Relaxed structures from a DFT study of these cases:
- Zr in place of one Al atom in the top plane of the Al-terminated θ-CuAl2(001) surface
- Zr in place of one Al atom 2.3 Å below the Al-terminated θ-CuAl2(001) surface
- Zr in place of one Al atom 4.7 Å below the Al-terminated θ-CuAl2(001) surface

They can include metastable forms, forms that only their symmetry keeps from distorting, and reference structures, such as a clean host or a free molecule. Many lattices were held, and may come from another functional. Learned potentials proposed many of the starting structures, and made any amorphous part.

A slab (47 Al, 20 Cu and 1 Zr atoms), relaxed in rev-vdW-DF2 with the first 24 atoms held:
68
Lattice="8.5418 0 0 0 8.5418 0 0 0 25.7" pbc="T T F"
Al 2.135 0.783 5.5
Al 5.054 2.135 5.5
Al 7.758 2.135 5.5
Al 2.135 3.488 5.5
Al 6.406 5.054 5.5
Al 0.783 6.406 5.5
Al 3.488 6.406 5.5
Al 6.406 7.758 5.5
Cu 0 0 6.717
Cu 4.271 0 6.717
Cu 0 4.271 6.717
Cu 4.271 4.271 6.717
Al 6.406 0.783 7.934
Al 0.783 2.135 7.934
Al 3.488 2.135 7.934
Al 6.406 3.488 7.934
Al 2.135 5.054 7.934
Al 5.054 6.406 7.934
Al 7.758 6.406 7.934
Al 2.135 7.758 7.934
Cu 0 0 9.15
Cu 4.271 0 9.15
Cu 0 4.271 9.15
Cu 4.271 4.271 9.15
Al 0.792 6.407 10.349
Al 2.144 0.774 10.363
Al 5.055 2.137 10.351
Al 7.781 2.137 10.365
Al 2.144 3.501 10.366
Al 6.412 5.038 10.359
Al 3.505 6.408 10.382
Al 6.412 7.776 10.36
Cu 4.287 0.017 11.566
Cu 0.017 4.284 11.562
Cu 4.287 4.258 11.566
Cu 0.017 8.533 11.562
Al 6.434 0.793 12.777
Al 0.781 2.138 12.751
Al 3.506 2.137 12.763
Al 6.435 3.483 12.777
Al 2.171 5.064 12.77
Al 5.055 6.408 12.772
Al 7.769 6.408 12.77
Al 2.171 7.754 12.769
Cu 4.297 0.022 13.999
Cu 0.04 4.288 13.99
Cu 4.297 4.252 13.999
Cu 0.039 8.529 13.988
Al 2.152 0.788 15.139
Al 2.152 3.491 15.142
Al 6.453 5.044 15.114
Al 6.454 7.77 15.114
Al 5.114 2.137 15.189
Al 7.815 2.137 15.171
Al 0.904 6.408 15.172
Al 3.703 6.408 15.286
Cu 4.38 0.049 16.517
Cu 4.378 4.223 16.518
Cu 0.049 4.374 16.508
Cu 0.053 8.446 16.502
Al 3.314 2.136 17.385
Al 0.675 2.138 17.532
Al 2.314 5.05 17.461
Zr 5.811 6.406 17.492
Al 2.315 7.768 17.459
Al 6.538 0.796 17.591
Al 6.535 3.468 17.586
Al 0.022 6.413 18.049

A slab (47 Al, 20 Cu and 1 Zr atoms), relaxed in rev-vdW-DF2 with the first 24 atoms held:
68
Lattice="8.5418 0 0 0 8.5418 0 0 0 25.7" pbc="T T F"
Al 2.135 0.783 5.5
Al 5.054 2.135 5.5
Al 7.758 2.135 5.5
Al 2.135 3.488 5.5
Al 6.406 5.054 5.5
Al 0.783 6.406 5.5
Al 3.488 6.406 5.5
Al 6.406 7.758 5.5
Cu 0 0 6.717
Cu 4.271 0 6.717
Cu 0 4.271 6.717
Cu 4.271 4.271 6.717
Al 6.406 0.783 7.934
Al 0.783 2.135 7.934
Al 3.488 2.135 7.934
Al 6.406 3.488 7.934
Al 2.135 5.054 7.934
Al 5.054 6.406 7.934
Al 7.758 6.406 7.934
Al 2.135 7.758 7.934
Cu 0 0 9.15
Cu 4.271 0 9.15
Cu 0 4.271 9.15
Cu 4.271 4.271 9.15
Al 7.768 2.134 10.349
Al 0.793 6.405 10.338
Al 2.151 0.775 10.378
Al 5.043 2.134 10.366
Al 2.151 3.495 10.377
Al 6.424 5.048 10.368
Al 3.513 6.405 10.385
Al 6.423 7.762 10.367
Cu 0.037 0.006 11.555
Cu 0.037 4.262 11.554
Cu 4.286 4.273 11.571
Cu 4.285 8.537 11.573
Al 6.481 0.788 12.724
Al 0.835 2.133 12.719
Al 6.48 3.474 12.719
Al 5.16 6.406 12.724
Al 3.563 2.134 12.797
Al 2.183 5.061 12.806
Al 7.845 6.405 12.763
Al 2.182 7.75 12.808
Cu 4.429 0 13.982
Cu 0.083 0.109 13.988
Cu 0.084 4.157 13.985
Cu 4.43 4.266 13.978
Al 5.285 2.132 15.133
Al 2.273 0.76 15.206
Al 2.274 3.501 15.197
Al 6.615 5.03 15.171
Zr 0.876 6.404 15.249
Al 3.74 6.403 15.187
Al 6.615 7.779 15.178
Al 7.986 2.133 15.335
Cu 4.529 0.011 16.444
Cu 4.529 4.251 16.438
Cu 0.199 0.031 16.709
Cu 0.197 4.232 16.703
Al 3.748 2.133 17.46
Al 2.433 5.071 17.479
Al 7.592 6.4 17.493
Al 2.434 7.715 17.481
Al 6.583 0.827 17.558
Al 1.106 2.132 17.606
Al 6.581 3.45 17.56
Al 4.952 6.399 17.681

A slab (47 Al, 20 Cu and 1 Zr atoms), relaxed in rev-vdW-DF2 with the first 24 atoms held:
68
Lattice="8.5418 0 0 0 8.5418 0 0 0 25.7" pbc="T T F"
Al 2.135 0.783 5.5
Al 5.054 2.135 5.5
Al 7.758 2.135 5.5
Al 2.135 3.488 5.5
Al 6.406 5.054 5.5
Al 0.783 6.406 5.5
Al 3.488 6.406 5.5
Al 6.406 7.758 5.5
Cu 0 0 6.717
Cu 4.271 0 6.717
Cu 0 4.271 6.717
Cu 4.271 4.271 6.717
Al 6.406 0.783 7.934
Al 0.783 2.135 7.934
Al 3.488 2.135 7.934
Al 6.406 3.488 7.934
Al 2.135 5.054 7.934
Al 5.054 6.406 7.934
Al 7.758 6.406 7.934
Al 2.135 7.758 7.934
Cu 0 0 9.15
Cu 4.271 0 9.15
Cu 0 4.271 9.15
Cu 4.271 4.271 9.15
Al 7.769 2.135 10.35
Al 0.796 6.406 10.338
Al 2.153 0.775 10.378
Al 5.045 2.135 10.366
Al 2.153 3.495 10.377
Al 6.426 5.05 10.368
Al 3.516 6.406 10.385
Al 6.425 7.763 10.367
Cu 0.041 0.007 11.555
Cu 0.042 4.263 11.555
Cu 4.29 4.274 11.572
Cu 4.29 8.539 11.572
Al 6.487 0.792 12.722
Al 0.84 2.136 12.721
Al 6.486 3.48 12.722
Al 5.168 6.406 12.723
Al 3.569 2.135 12.799
Al 2.188 5.062 12.807
Al 7.854 6.406 12.767
Al 2.188 7.751 12.807
Cu 4.437 0.003 13.981
Cu 0.091 0.112 13.989
Cu 0.092 4.161 13.988
Cu 4.435 4.269 13.98
Al 5.298 2.136 15.13
Al 2.284 0.765 15.202
Al 2.284 3.506 15.205
Al 6.625 5.032 15.175
Al 3.756 6.407 15.191
Al 6.627 7.78 15.177
Al 8 2.138 15.34
Zr 0.893 6.408 15.252
Cu 4.545 0.013 16.442
Cu 4.54 4.255 16.44
Cu 0.209 0.036 16.71
Cu 0.215 4.235 16.71
Al 3.775 2.133 17.465
Al 2.447 5.087 17.484
Al 7.605 6.404 17.495
Al 2.447 7.731 17.483
Al 6.595 0.839 17.554
Al 1.133 2.135 17.605
Al 6.594 3.462 17.564
Al 4.964 6.403 17.686

A slab (47 Al, 20 Cu and 1 Zr atoms), relaxed in rev-vdW-DF2 with the first 24 atoms held:
68
Lattice="8.5418 0 0 0 8.5418 0 0 0 25.7" pbc="T T F"
Al 2.135 0.783 5.5
Al 5.054 2.135 5.5
Al 7.758 2.135 5.5
Al 2.135 3.488 5.5
Al 6.406 5.054 5.5
Al 0.783 6.406 5.5
Al 3.488 6.406 5.5
Al 6.406 7.758 5.5
Cu 0 0 6.717
Cu 4.271 0 6.717
Cu 0 4.271 6.717
Cu 4.271 4.271 6.717
Al 6.406 0.783 7.934
Al 0.783 2.135 7.934
Al 3.488 2.135 7.934
Al 6.406 3.488 7.934
Al 2.135 5.054 7.934
Al 5.054 6.406 7.934
Al 7.758 6.406 7.934
Al 2.135 7.758 7.934
Cu 0 0 9.15
Cu 4.271 0 9.15
Cu 0 4.271 9.15
Cu 4.271 4.271 9.15
Al 3.342 6.406 10.246
Al 6.396 5.047 10.302
Al 6.395 7.766 10.301
Al 2.107 0.78 10.379
Al 5.014 2.136 10.392
Al 7.761 2.136 10.353
Al 2.107 3.492 10.382
Al 0.617 6.406 10.457
Cu 8.491 0.051 11.587
Cu 8.491 4.221 11.588
Cu 4.231 4.287 11.588
Cu 4.229 8.528 11.586
Al 6.337 0.805 12.809
Al 0.727 2.137 12.825
Al 3.457 2.137 12.776
Al 6.336 3.467 12.814
Al 1.947 5.017 12.826
Zr 7.127 6.406 12.77
Al 1.946 7.795 12.824
Al 4.286 6.408 12.859
Cu 4.157 0.027 14.062
Cu 8.436 0.036 14.077
Cu 4.157 4.25 14.068
Cu 8.436 4.241 14.081
Al 4.943 2.138 15.245
Al 0.554 6.411 15.21
Al 2.017 0.794 15.262
Al 7.652 2.139 15.28
Al 2.016 3.495 15.273
Al 6.301 5.065 15.297
Al 6.301 7.755 15.291
Al 3.279 6.411 15.371
Cu 8.394 0.044 16.603
Cu 8.394 4.238 16.61
Cu 4.14 4.311 16.571
Cu 4.139 8.516 16.561
Al 0.778 2.14 17.547
Al 3.404 2.142 17.54
Al 1.958 5.104 17.543
Al 1.959 7.738 17.54
Al 6.246 0.804 17.567
Al 6.247 3.458 17.562
Al 5.036 6.416 17.574
Al 7.673 6.414 17.605
